Relaxed structures from a DFT study of one CH4 molecule in amorphous SiBCN with 8% H (modelled as Si28B24N54C8H10)

They can include metastable forms, forms that only their symmetry keeps from distorting, and reference structures, such as a clean host or a free molecule. Many lattices were held, and may come from another functional. Learned potentials proposed many of the starting structures, and made any amorphous part.

A cell of the film with one added CH4 (24 B, 9 C, 14 H, 54 N and 28 Si atoms), relaxed in r2SCAN+rVV10:
129
Lattice="11.104 -0.0794 -0.009 -0.0814 11.1302 0.3757 -0.0096 0.3697 10.8631" pbc="T T T"
Si 5.98 3.871 0.328
N 5.667 5.528 0.313
N 10.935 7.203 0.259
C 2.522 7.528 0.49
N 3.86 10.135 0.547
N 9.128 8.969 0.553
N 10.792 3.319 0.734
B 8.16 7.85 0.715
N 2.266 4.796 0.769
N 10.988 10.353 1.137
C 2.167 1.736 1.327
H 5.567 5.871 1.276
B 2.226 6.149 1.27
Si 5.772 8.353 1.255
B 9.511 10.177 1.277
Si 3.937 2.289 1.374
Si 1.329 3.414 1.4
B 4.855 10.823 1.409
Si 2.962 8.996 1.614
N 8.984 0.054 1.76
N 4.68 0.841 1.818
Si 10.723 6.469 1.81
N 7.195 7.519 1.796
N 6.169 3.387 1.928
B 9.982 3.638 1.919
C 6.047 10.024 1.898
N 9.598 5.019 2.173
B 0.501 9.969 2.347
N 1.295 6.365 2.397
C 4.355 8.206 2.494
N 1.945 10.027 2.611
N 3.919 3.422 2.724
B 5.103 4.231 2.715
Si 2.099 0.566 2.78
N 9.947 7.511 2.824
Si 7.399 10.745 2.864
B 7.014 2.834 2.964
N 9.936 2.631 3.1
B 5.082 9.444 3.084
N 1.178 3.411 3.205
B 8.508 5.087 3.219
N 5.303 5.478 3.203
Si 10.058 0.138 3.251
B 0.213 2.339 3.316
B 9.607 8.799 3.351
Si 4.956 0.706 3.548
N 0.505 0.984 3.453
N 10.674 9.704 3.463
C 6.803 1.252 3.571
N 7.854 3.842 3.608
Si 7.359 7.478 3.59
Si 4.501 6.829 3.727
B 1.534 6.584 3.799
Si 2.78 2.99 3.905
C 8.169 9.097 3.875
N 3.219 1.266 3.957
B 9.872 6.632 3.976
N 8.47 6.203 4.171
N 4.942 10.118 4.368
N 2.879 6.574 4.518
N 8.962 0.132 4.607
Si 9.151 3.14 4.574
C 0.189 6.409 4.639
N 5.908 7.569 4.561
B 7.862 1.14 4.729
H 5.997 4.075 5.008
B 8.144 9.982 5.117
Si 0.662 4.621 5.176
N 2.343 3.913 5.303
Si 5.68 8.967 5.525
N 8.181 2.198 5.654
N 10.279 3.843 5.668
Si 2.917 5.442 5.849
N 5.986 3.573 5.904
H 4.429 0.939 6.011
H 3.276 10.693 5.991
N 7.122 9.758 6.106
H 0.82 9.222 6.158
B 7.368 3.206 6.309
Si 0.185 6.962 6.45
N 4.377 5.365 6.688
N 1.249 5.555 6.758
N 4.834 8.275 6.849
C 3.673 11.31 6.788
H 2.939 0.705 6.913
B 5.117 4.069 6.901
H 8.957 6.737 6.851
N 0.78 8.55 6.925
H 7.094 10.281 6.977
N 9.818 6.275 7.149
Si 9.688 4.532 7.213
H 4.136 8.834 7.336
N 8.03 4.031 7.357
H 4.211 10.684 7.49
Si 4.929 6.725 7.628
H 4.879 0.983 8.098
B 1.081 4.861 8.088
N 5.409 3.522 8.236
N 10.913 4.147 8.444
N 6.362 6.211 8.479
Si 6.836 4.495 8.551
Si 1.221 8.961 8.582
N 2.304 5.102 8.8
B 2.48 6.523 8.856
N 3.767 7.058 8.852
N 4.432 1.246 8.97
N 2.846 9.634 9.071
B 4.735 2.638 9.237
N 1.288 7.33 9.152
N 10.422 1.506 9.644
H 8.574 7.578 9.59
N -0.042 9.704 9.606
H 9.405 1.422 9.69
N 1.829 0.689 9.873
Si 11.034 3.126 9.892
Si 3.231 11.105 9.933
Si 3.759 8.357 9.982
N 1.628 3.087 10.051
N 7.319 3.988 10.117
Si 6.377 6.958 10.072
Si 2.83 4.319 10.198
N 8.012 7.371 10.415
N 5.447 8.423 10.408
Si 0.176 11.267 10.368
H 8.141 4.463 10.504
C 4.399 3.394 10.59
B 1.169 7.589 10.572
B 1.921 1.851 10.723
B 10.344 8.826 10.678

A cell of the film with one added CH4 (24 B, 9 C, 14 H, 54 N and 28 Si atoms), relaxed in r2SCAN+rVV10:
129
Lattice="11.104 -0.0794 -0.009 -0.0814 11.1302 0.3757 -0.0096 0.3697 10.8631" pbc="T T T"
N 10.88 7.176 0.249
Si 5.923 3.851 0.326
N 5.618 5.506 0.32
C 2.463 7.511 0.477
N 9.07 8.935 0.544
N 3.793 10.072 0.547
N 10.762 3.299 0.745
B 8.107 7.813 0.71
N 2.23 4.768 0.79
N 10.931 10.306 1.14
Si 5.719 8.317 1.249
H 5.525 5.843 1.285
B 2.175 6.128 1.263
B 9.457 10.137 1.275
C 2.121 1.714 1.358
Si 3.899 2.257 1.387
Si 1.292 3.393 1.433
B 4.786 10.775 1.406
Si 2.902 8.952 1.623
N 8.936 0.02 1.75
N 4.6 0.785 1.827
Si 10.671 6.443 1.801
N 7.143 7.484 1.792
N 6.1 3.342 1.92
B 9.939 3.614 1.919
C 5.989 9.989 1.888
N 9.547 4.993 2.163
N 1.243 6.346 2.389
B 0.448 9.931 2.35
C 4.304 8.16 2.492
N 1.891 9.99 2.617
B 5.049 4.181 2.731
Si 2.054 0.522 2.805
N 3.879 3.352 2.769
N 9.894 7.478 2.822
Si 7.344 10.72 2.844
B 6.968 2.791 2.942
N 9.891 2.608 3.098
B 5.029 9.4 3.081
Si 10.007 0.101 3.246
N 1.133 3.378 3.247
B 8.454 5.056 3.205
N 5.247 5.435 3.199
B 0.162 2.304 3.326
B 9.551 8.766 3.346
N 0.451 0.949 3.453
C 6.772 1.209 3.526
N 10.621 9.667 3.466
Si 4.9 0.652 3.557
N 7.802 3.808 3.583
Si 7.308 7.444 3.586
Si 4.448 6.786 3.727
B 1.481 6.547 3.795
C 8.112 9.071 3.86
N 3.163 1.185 4.025
Si 2.739 2.925 3.95
B 9.822 6.592 3.97
N 8.418 6.167 4.165
N 4.9 10.068 4.365
N 2.824 6.531 4.515
N 8.917 0.104 4.604
Si 9.099 3.115 4.565
C 0.138 6.365 4.633
N 5.858 7.519 4.565
B 7.82 1.115 4.703
H 6.008 4.231 5.03
B 8.102 9.949 5.107
Si 0.619 4.569 5.16
N 2.305 3.868 5.335
H 5.396 1.257 5.406
Si 5.645 8.925 5.52
N 8.115 2.177 5.64
N 10.232 3.803 5.668
N 5.99 3.687 5.903
Si 2.857 5.414 5.859
H 0.777 9.186 6.133
N 7.095 9.7 6.099
C 4.953 0.889 6.329
B 7.339 3.219 6.298
Si 0.136 6.928 6.442
H 4.207 1.612 6.636
H 4.405 11.042 6.609
N 4.31 5.365 6.703
N 1.202 5.527 6.761
B 5.081 4.088 6.901
H 8.909 6.695 6.853
N 4.795 8.281 6.86
N 0.722 8.523 6.908
H 5.818 0.869 6.999
H 7.077 10.186 6.99
N 9.774 6.24 7.147
Si 9.656 4.497 7.22
N 8.005 3.992 7.377
H 4.136 8.876 7.365
Si 4.874 6.723 7.632
B 1.04 4.84 8.096
N 5.354 3.474 8.221
H 4.86 0.85 8.264
N 10.878 4.118 8.453
Si 6.784 4.459 8.546
N 6.302 6.177 8.478
Si 1.167 8.948 8.56
N 2.254 5.091 8.819
B 2.431 6.513 8.859
N 3.713 7.058 8.852
N 2.805 9.645 9.02
N 4.337 1.212 9.051
N 1.237 7.323 9.14
B 4.664 2.616 9.246
H 8.526 7.535 9.588
N 11.008 9.604 9.589
H 9.348 1.421 9.725
N 10.364 1.488 9.664
N 1.758 0.66 9.914
Si 10.998 3.102 9.904
Si 3.711 8.363 9.974
Si 3.147 11.08 9.954
N 1.59 3.055 10.063
N 7.26 3.958 10.117
Si 6.325 6.927 10.069
Si 2.779 4.296 10.211
N 7.962 7.33 10.412
N 5.403 8.399 10.399
Si 0.109 11.241 10.378
H 8.085 4.431 10.498
C 4.346 3.379 10.596
B 1.113 7.577 10.561
B 10.289 8.798 10.668
B 1.866 1.826 10.755

A cell of the film with one added CH4 (24 B, 9 C, 14 H, 54 N and 28 Si atoms), relaxed in r2SCAN+rVV10:
129
Lattice="10.8707 -0.2289 -0.0519 -0.2231 10.5665 0.1916 -0.0563 0.1841 11.2328" pbc="T T T"
H 7.124 0.133 0.067
H 8.909 4.256 0.056
H 10.568 7.062 0.217
N 10.8 -0.009 0.324
Si 4.973 7.09 0.425
H 0.907 5.992 0.453
N 2.224 1.032 0.599
N 3.285 4.301 0.601
H 2.536 3.629 0.701
Si 8.469 2.12 0.779
N 9.19 3.664 0.839
B 0.839 1.203 0.949
N 6.667 7.35 0.962
N 8.691 8.884 1.043
B 9.347 10.21 1.162
Si 5.664 2.986 1.506
N 6.952 1.937 1.648
N 3.841 6.808 1.619
N 8.988 0.731 1.69
N 4.162 10.131 1.679
Si 3.256 0.826 1.948
N 0.579 2.108 2.016
Si 3.906 5.109 2.022
B 9.297 4.264 2.159
Si 7.074 5.948 2.194
Si 7.559 8.434 2.31
C 5.767 4.608 2.443
N 4.313 2.177 2.482
N 8.671 5.471 2.534
Si 7.614 0.814 2.736
N 6.738 9.791 2.875
B 0.468 3.152 3.006
B 0.623 1.086 3.105
Si 5.036 9.656 3.104
N 10.037 3.532 3.17
Si 3.197 7.159 3.159
N 2.793 5.39 3.34
H 0.893 7.528 3.257
C 2.044 0.486 3.395
N 1.766 8.016 3.473
C 7.345 7.184 3.603
N 4.527 8.168 3.77
N 10.471 0.886 4.059
B 8.5 6.085 4.081
N 5.19 0.214 4.176
Si 4.737 1.826 4.176
N 7.895 1.765 4.171
B 2.307 1.85 4.295
Si 9.495 2.359 4.277
C 1.473 3.146 4.268
B 2.476 4.384 4.417
Si 6.211 4.495 4.404
Si 1.574 9.398 4.459
Si 5.822 7.395 4.605
N 9.738 6.61 4.831
N 5.206 5.827 4.86
N 7.81 4.976 4.958
H 10.391 5.83 4.95
N -0.049 9.472 5.113
B 0.097 0.314 5.241
N 3.382 1.765 5.269
C 5.752 2.884 5.263
H 5.043 10.315 5.276
B 7.088 2.009 5.387
N 3.257 4.493 5.6
B 4.024 5.745 5.645
B 0.648 2.548 5.66
N 10.161 2.818 5.818
Si 10.162 7.896 5.898
N 2.527 9.375 5.901
N 6.077 8.056 6.229
Si 2.83 0.455 6.263
C 0.968 1.106 6.374
B 7.932 5.128 6.428
Si 4.292 3.451 6.483
N 7.744 1.438 6.557
B 7.475 7.689 6.579
C 3.683 6.757 6.739
N 8.641 8.55 6.684
N 0.668 7.558 6.935
Si 2.376 8.004 6.995
Si 9.088 2.524 7.09
B 5.023 7.497 7.051
N 7.631 6.369 7.185
N 8.118 3.948 7.293
N 5.214 4.672 7.427
H 0.498 6.667 7.409
N 3.931 0.217 7.578
B 7.197 1.13 7.854
N 3.534 2.77 7.923
Si 0.336 0.734 8.129
Si 6.604 3.967 8.139
B 4.273 5.725 8.063
Si 8.574 9.244 8.297
Si 4.55 1.515 8.528
N 9.921 1.716 8.461
N 5.177 7.137 8.524
N 7.989 0.141 8.591
C 6.268 2.15 8.612
N 2.932 8.595 8.604
N 10.184 9.591 8.682
B 2.739 10.054 8.665
Si 6.962 6.651 8.781
B 2.931 3.677 8.899
H -0.049 9.035 8.852
N 1.816 0.293 9.036
N 3.379 5.042 9.188
B 4.148 8.099 9.236
B 8.761 1.226 9.27
N 6.946 5.086 9.494
N 7.768 8.069 9.45
N 2.031 2.965 9.768
N 4.172 0.884 10.123
B 6.709 2.422 10.096
Si 2.491 1.349 10.196
H -0.119 6.284 10.191
N 8.069 1.971 10.356
H 1.495 3.51 10.435
B 5.984 4.767 10.518
H 1.153 7.494 10.53
B 3.721 5.088 10.602
N 4.43 8.527 10.591
N 5.012 5.762 10.93
N 5.905 3.388 10.971
C 0.379 6.862 10.977
Si 7.415 8.703 11.044
N 6.351 10.065 11.15
Si 4.653 10.153 11.239
H 0.09 10.271 11.204

A cell of the film with one added CH4 (24 B, 9 C, 14 H, 54 N and 28 Si atoms), relaxed in r2SCAN+rVV10:
129
Lattice="10.8707 -0.2289 -0.0519 -0.2231 10.5665 0.1916 -0.0563 0.1841 11.2328" pbc="T T T"
H 7.132 0.137 0.095
H 8.855 4.271 0.103
N 10.799 0.014 0.33
Si 4.984 7.099 0.443
N 2.23 1.036 0.615
N 3.287 4.32 0.619
H 2.534 3.651 0.722
Si 8.468 2.123 0.8
N 9.171 3.674 0.869
B 0.844 1.217 0.962
N 6.679 7.357 0.98
N 8.704 8.894 1.059
B 9.354 10.222 1.177
Si 5.671 2.993 1.524
N 3.853 6.821 1.64
N 8.995 0.74 1.712
N 6.95 1.934 1.666
N 4.172 10.14 1.695
Si 3.263 0.836 1.963
N 0.587 2.123 2.029
Si 3.914 5.121 2.04
B 9.297 4.272 2.186
Si 7.081 5.958 2.214
Si 7.572 8.442 2.327
N 4.317 2.189 2.497
C 5.776 4.616 2.46
N 8.678 5.483 2.557
Si 7.62 0.821 2.759
N 6.748 9.797 2.894
B 0.476 3.166 3.023
B 0.632 1.1 3.119
Si 5.046 9.666 3.12
N 10.047 3.545 3.191
Si 3.208 7.17 3.179
H 0.904 7.541 3.274
C 2.052 0.499 3.409
N 2.803 5.403 3.359
N 1.777 8.027 3.492
C 7.354 7.194 3.622
N 4.536 8.18 3.791
N 10.481 0.901 4.074
B 8.508 6.096 4.099
N 5.204 0.229 4.189
Si 4.745 1.838 4.19
N 7.903 1.778 4.189
B 2.316 1.863 4.31
Si 9.503 2.371 4.295
C 1.482 3.158 4.284
B 2.485 4.395 4.435
Si 6.22 4.505 4.421
Si 1.583 9.411 4.474
Si 5.832 7.406 4.624
N 9.746 6.621 4.849
N 5.215 5.838 4.877
N 7.819 4.986 4.975
H 10.4 5.843 4.97
N -0.042 9.488 5.121
B 0.106 0.328 5.254
N 3.391 1.777 5.283
C 5.761 2.894 5.279
H 5.061 10.331 5.29
B 7.095 2.019 5.404
N 3.265 4.504 5.618
B 0.657 2.559 5.676
B 4.033 5.756 5.662
N 10.169 2.829 5.837
Si 10.173 7.912 5.909
N 2.539 9.39 5.912
N 6.088 8.065 6.249
Si 2.84 0.468 6.278
C 0.978 1.117 6.389
B 7.939 5.136 6.445
Si 4.301 3.461 6.498
N 7.751 1.444 6.574
B 7.485 7.697 6.597
N 8.651 8.559 6.7
C 3.692 6.769 6.755
N 0.681 7.585 6.941
Si 2.387 8.019 7.006
Si 9.094 2.532 7.107
B 5.032 7.507 7.068
N 7.64 6.377 7.204
N 8.121 3.954 7.307
N 5.223 4.682 7.441
H 0.504 6.708 7.433
N 3.941 0.225 7.591
B 7.206 1.137 7.871
N 3.546 2.778 7.937
Si 0.344 0.743 8.144
B 4.284 5.733 8.079
Si 6.611 3.974 8.155
Si 8.583 9.252 8.312
H 0.299 4.967 8.405
Si 4.56 1.521 8.543
N 9.929 1.722 8.477
N 5.184 7.145 8.542
N 7.998 0.149 8.609
C 6.277 2.157 8.63
N 2.94 8.605 8.621
N 10.194 9.599 8.697
B 2.749 10.064 8.681
Si 6.966 6.66 8.798
H -0.035 9.042 8.842
B 2.949 3.682 8.918
N 1.825 0.302 9.049
H 9.873 5.79 8.996
N 3.397 5.047 9.205
B 8.769 1.233 9.288
C -0.136 5.401 9.31
B 4.155 8.107 9.254
N 6.952 5.093 9.51
N 7.778 8.076 9.467
N 2.055 2.97 9.789
H 0.619 5.999 9.828
H 10.402 4.349 9.891
N 4.181 0.885 10.137
B 6.717 2.43 10.114
Si 2.502 1.352 10.213
N 8.078 1.98 10.375
H 1.525 3.515 10.459
B 5.992 4.774 10.536
B 3.732 5.098 10.62
N 4.442 8.534 10.608
N 5.913 3.395 10.99
N 5.023 5.77 10.951
Si 7.428 8.71 11.062
N 6.362 10.072 11.169
H 0.084 10.301 11.2
Si 4.664 10.158 11.256

A cell of the film with one added CH4 (24 B, 9 C, 14 H, 54 N and 28 Si atoms), relaxed in r2SCAN+rVV10:
129
Lattice="10.8707 -0.2289 -0.0519 -0.2231 10.5665 0.1916 -0.0563 0.1841 11.2328" pbc="T T T"
H 7.127 0.131 0.229
H 8.916 4.255 0.218
Si 4.713 9.966 0.167
H 10.572 7.03 0.408
N 10.801 -0.005 0.48
H 0.823 5.883 0.628
Si 4.977 7.088 0.586
N 2.227 1.03 0.759
N 3.29 4.3 0.761
Si 8.472 2.118 0.94
H 2.535 3.633 0.861
N 9.193 3.662 1.001
B 0.841 1.203 1.109
N 6.672 7.348 1.123
N 8.695 8.883 1.203
B 9.35 10.21 1.322
Si 5.668 2.984 1.667
N 6.955 1.934 1.809
N 3.846 6.807 1.781
N 4.165 10.129 1.839
N 8.991 0.73 1.851
Si 3.259 0.825 2.108
N 0.582 2.106 2.177
Si 3.91 5.107 2.182
B 9.301 4.261 2.321
Si 7.078 5.946 2.355
Si 7.563 8.432 2.47
N 4.317 2.175 2.643
C 5.771 4.606 2.603
N 8.675 5.469 2.696
Si 7.617 0.812 2.898
N 6.741 9.789 3.035
B 0.472 3.15 3.167
B 0.627 1.083 3.266
N 10.041 3.53 3.332
Si 3.201 7.156 3.321
Si 5.04 9.654 3.264
H 0.898 7.521 3.426
N 2.796 5.388 3.5
C 2.048 0.484 3.556
N 1.77 8.012 3.635
C 7.349 7.182 3.763
N 4.531 8.167 3.932
N 10.475 0.883 4.22
B 8.504 6.083 4.242
N 5.194 0.213 4.337
Si 4.741 1.824 4.336
N 7.898 1.763 4.332
Si 9.498 2.356 4.438
C 1.477 3.143 4.429
B 2.311 1.848 4.456
B 2.48 4.381 4.577
Si 6.215 4.493 4.564
Si 1.578 9.395 4.621
Si 5.827 7.393 4.766
N 5.21 5.826 5.02
N 9.742 6.607 4.992
N 7.814 4.975 5.118
H 10.392 5.826 5.115
N -0.045 9.47 5.274
B 0.101 0.312 5.402
N 3.386 1.763 5.43
C 5.756 2.882 5.424
H 5.047 10.314 5.437
B 7.091 2.007 5.547
B 0.652 2.546 5.82
N 3.261 4.491 5.76
B 4.028 5.743 5.806
N 10.164 2.816 5.979
Si 10.166 7.894 6.059
N 2.531 9.373 6.062
Si 2.834 0.453 6.424
N 6.082 8.053 6.39
C 0.972 1.104 6.535
Si 4.296 3.449 6.643
B 7.936 5.126 6.589
N 7.747 1.436 6.718
B 7.479 7.687 6.74
N 8.645 8.549 6.845
C 3.687 6.756 6.899
N 0.671 7.557 7.098
B 5.027 7.495 7.212
Si 2.38 8.002 7.156
Si 9.091 2.522 7.25
N 7.636 6.367 7.346
N 8.121 3.946 7.454
N 5.218 4.67 7.587
H 0.501 6.668 7.574
N 3.935 0.215 7.739
B 7.201 1.128 8.015
N 3.538 2.769 8.084
B 4.278 5.723 8.223
Si 0.34 0.733 8.289
Si 6.608 3.965 8.3
Si 8.578 9.242 8.457
N 9.925 1.715 8.622
Si 4.554 1.513 8.689
N 5.181 7.135 8.685
N 7.994 0.14 8.752
C 6.271 2.148 8.773
N 2.936 8.593 8.765
N 10.188 9.589 8.843
B 2.743 10.053 8.827
Si 6.967 6.649 8.942
H -0.043 9.034 9.011
B 2.935 3.675 9.06
N 1.82 0.291 9.196
N 3.384 5.041 9.348
B 8.765 1.225 9.431
B 4.152 8.097 9.397
N 7.773 8.067 9.611
N 6.951 5.084 9.654
N 2.035 2.964 9.929
N 4.175 0.882 10.284
B 6.713 2.421 10.257
H -0.154 6.286 10.347
Si 2.494 1.348 10.357
N 8.073 1.97 10.517
H 1.499 3.508 10.596
B 5.989 4.765 10.678
B 3.726 5.087 10.762
H 1.179 7.404 10.761
N 4.434 8.524 10.752
N 5.909 3.386 11.132
N 5.017 5.76 11.091
C 0.358 6.804 11.165
Si 7.419 8.701 11.204
N 6.355 10.064 11.311
H 0.089 10.278 11.356

A cell of the film with one added CH4 (24 B, 9 C, 14 H, 54 N and 28 Si atoms), relaxed in r2SCAN+rVV10:
129
Lattice="10.8707 -0.2289 -0.0519 -0.2231 10.5665 0.1916 -0.0563 0.1841 11.2328" pbc="T T T"
H 7.138 0.149 0.09
H 8.872 4.314 0.053
N 10.811 -0.008 0.31
Si 5.004 7.105 0.346
N 2.237 1.057 0.54
N 3.288 4.33 0.528
H 2.522 3.679 0.649
Si 8.479 2.158 0.781
N 9.14 3.734 0.849
B 0.851 1.215 0.896
N 6.692 7.341 0.878
N 8.705 8.89 1.035
B 9.354 10.22 1.148
Si 5.671 2.981 1.466
N 3.888 6.827 1.55
N 6.958 1.94 1.629
N 4.17 10.143 1.63
N 8.99 0.743 1.667
Si 3.269 0.844 1.887
Si 3.959 5.123 1.934
N 0.586 2.128 1.953
Si 7.091 5.937 2.105
B 9.277 4.298 2.181
Si 7.532 8.429 2.255
N 4.319 2.189 2.435
C 5.805 4.596 2.371
N 8.706 5.534 2.578
Si 7.605 0.802 2.705
N 6.73 9.784 2.839
H 0.984 7.775 2.852
B 0.638 1.101 3.036
B 0.439 3.141 2.962
N 9.973 3.454 3.12
Si 3.233 7.165 3.077
Si 5.026 9.656 3.066
C 2.059 0.514 3.326
N 2.872 5.378 3.256
N 1.837 8.111 3.292
C 7.216 7.159 3.465
H 0.664 5.496 3.594
N 4.499 8.185 3.749
N 10.494 0.89 3.999
N 5.192 0.222 4.129
Si 4.738 1.831 4.129
B 8.303 6.171 4.092
N 7.883 1.709 4.165
B 2.31 1.87 4.226
Si 9.474 2.307 4.245
C 1.473 3.159 4.211
B 2.51 4.385 4.347
Si 6.191 4.484 4.35
H 0 6.862 4.396
Si 1.634 9.424 4.369
Si 5.796 7.377 4.542
C 0.426 5.89 4.57
N 5.173 5.806 4.763
N 7.752 5.01 4.963
H 10.598 4.988 5.007
N 0.004 9.498 5.015
B 0.143 0.342 5.171
N 3.375 1.779 5.204
C 5.758 2.874 5.225
H 1.313 6.013 5.186
N 9.026 7.016 5.248
H 5.054 10.326 5.23
B 7.079 1.974 5.375
B 0.647 2.55 5.617
N 3.261 4.5 5.558
B 4.027 5.754 5.586
N 10.144 2.784 5.777
H 9.419 6.222 5.775
N 2.568 9.396 5.819
Si 10.163 8.179 6.04
N 6.253 7.935 6.105
Si 2.848 0.476 6.206
C 0.974 1.105 6.337
Si 4.317 3.479 6.437
B 7.814 7.571 6.376
B 7.889 5.104 6.455
N 7.733 1.402 6.551
C 3.751 6.802 6.668
Si 2.436 8.055 6.949
N 8.72 8.686 6.865
B 5.171 7.501 6.957
N 0.67 7.732 6.984
Si 9.082 2.498 7.059
N 7.762 6.345 7.249
N 8.099 3.902 7.257
N 5.254 4.696 7.373
N 3.966 0.246 7.508
H 0.436 6.97 7.626
B 7.208 1.135 7.864
N 3.564 2.793 7.87
B 4.32 5.765 7.995
Si 0.351 0.762 8.126
Si 6.613 3.97 8.132
N 9.94 1.756 8.44
Si 8.593 9.298 8.427
Si 4.572 1.535 8.481
N 5.246 7.167 8.457
N 2.989 8.63 8.547
N 8.01 0.196 8.645
C 6.28 2.162 8.607
B 2.787 10.088 8.613
B 2.955 3.706 8.835
Si 7.022 6.669 8.759
N 10.198 9.675 8.848
N 1.862 0.325 8.973
H -0.024 9.131 9.027
N 3.399 5.076 9.112
B 4.215 8.129 9.161
B 8.787 1.285 9.282
N 6.963 5.09 9.478
N 7.797 8.083 9.477
N 2.059 2.99 9.707
N 4.191 0.888 10.07
Si 2.519 1.375 10.143
B 6.722 2.441 10.085
N 8.096 2.036 10.353
H 1.526 3.532 10.377
B 5.992 4.77 10.485
B 3.727 5.111 10.531
N 4.479 8.549 10.522
N 5.901 3.392 10.945
N 5.019 5.769 10.872
Si 7.431 8.719 11.032
N 6.374 10.088 11.148
Si 4.676 10.167 11.195
H 0.079 10.281 11.167

A cell of the film with one added CH4 (24 B, 9 C, 14 H, 54 N and 28 Si atoms), relaxed in r2SCAN+rVV10:
129
Lattice="10.9012 0.1096 -0.1954 0.1128 10.5023 0.195 -0.1975 0.1943 11.1791" pbc="T T T"
H 5.65 2.416 0.018
N 4.996 3.997 0.034
B 7.508 7.162 0.03
N 1.029 0.562 0.075
B 2.412 1.187 0.067
N 7.573 3.748 0.121
Si 7.761 2.06 0.22
H 8.443 4.267 0.201
N 0.365 7.46 0.21
Si 3.331 3.776 0.387
B 9.957 7.349 0.636
N 10.771 3.042 0.731
B 1.704 7.58 0.767
N 7.269 6.086 0.892
Si 3.512 9.597 0.891
Si 9.914 1.48 1.027
N 2.755 2.277 0.959
Si 6.315 4.655 1.022
B 6.163 8.672 1.175
N 5.186 9.724 1.177
N 3.075 4.833 1.627
B 1.112 10.515 1.636
N 10.626 0.171 1.893
N 8.45 1.84 1.852
B 1.854 5.481 1.876
N 9.639 6.935 2.001
N 1.983 6.958 2.008
B 0.347 3.41 2.193
N 0.658 4.839 2.25
Si 7.928 6.841 2.28
N 6.969 8.29 2.311
C 2.538 10.36 2.326
Si 2.445 1.918 2.581
C 5.654 4.823 2.725
Si 3.953 4.527 3.043
Si 10.697 6.023 3.084
H 6.902 8.894 3.126
B 8.32 1.969 3.263
C 0.656 2.351 3.384
Si 10.705 0.824 3.475
N 3.528 2.825 3.524
Si 2.405 7.067 3.637
N 7.785 5.924 3.659
B 6.332 5.521 3.831
N 7.686 3.066 4.043
N 9.045 0.93 4.137
Si 2.947 9.98 4.052
N 3.102 5.595 4.179
N 0.742 7.08 4.165
Si 8.498 4.538 4.332
N 3.326 8.349 4.25
C 10.304 4.711 4.533
N 1.29 10.383 4.659
H 4.058 8.072 4.902
N 3.947 0.322 4.958
N 6.569 0.867 5.005
B 3.544 3.011 4.959
Si 0.603 3.124 5.118
H 9.458 7.093 5.079
B 8.087 0.454 5.163
N 5.9 5.707 5.236
Si 6.544 2.593 5.282
N 4.935 3.352 5.485
B 0.569 6.933 5.544
B 0.846 9.635 5.65
N 2.258 3.515 5.651
B 5.463 10.65 5.682
H 3.369 0.228 5.812
Si 2.643 5.226 5.822
B 5.007 4.778 5.877
N 10.082 6.912 5.885
N 8.242 5.123 6.026
B 9.806 5.335 5.994
N 1.683 6.594 6.345
Si 7.009 6.332 6.409
N 7.735 7.888 6.429
N -0.061 1.996 6.633
C 8.634 10.288 6.707
N 7.485 2.936 6.815
N 4.028 5.34 6.798
C 0.195 9.205 6.784
Si 10.177 0.508 6.91
Si 9.453 8.332 6.869
N 5.578 9.822 6.878
B 8.428 4.003 6.982
C 9.939 4.379 7.321
Si 7.201 9.322 7.295
H 7.482 2.16 7.477
B 10.641 2.996 7.621
H 3.444 2.92 7.678
B 1.516 6.539 7.757
H 4.771 1.73 7.882
H 2.599 0.716 7.972
N 6.247 6.04 7.957
N 2.805 10.21 8.025
Si 4.542 6.279 8.128
N 1.359 5.177 8.243
Si 4.435 9.597 8.195
C 4.278 2.606 8.305
H 5.025 3.4 8.342
B 10.797 5.069 8.339
Si 1.248 9.415 8.302
N 4.209 7.951 8.512
N 9.596 7.864 8.564
H 6.808 6.442 8.708
C 1.413 7.657 8.835
N 0.023 10.526 8.908
N 7.359 8.848 8.953
H 3.916 2.366 9.3
N -0.105 2.63 9.282
B 2.279 5.003 9.335
N 3.475 5.853 9.442
B 8.552 8.216 9.457
N 5.355 10.147 9.536
N 10.45 5.454 9.714
Si 3.018 7.532 9.723
Si 10.52 1.19 9.81
Si -0.068 7.081 9.783
B 6.301 9.104 9.859
H 5.069 4.167 10.234
N 1.91 4.169 10.407
Si 0.182 3.847 10.564
N 3.235 0.621 10.678
N 8.989 1.364 10.683
Si 4.939 0.491 10.769
N 8.651 7.77 10.859
N 6.242 8.3 11.033
N 6.012 1.732 11.054
N 2.682 8.376 11.232
